Relaxed crystal structures

K3VSe4 (I-42m), relaxed in r2SCAN+rVV10:
{"group": "I-42m", "cell": {"a": 6.957, "c": 12.826}, "sites": [["K", "2a", 0, 0, 0], ["K", "4d", 0, 0.5, 0.25], ["V", "2b", 0, 0, 0.5], ["Se", "8i", 0.1911, 0.1911, 0.4]]}
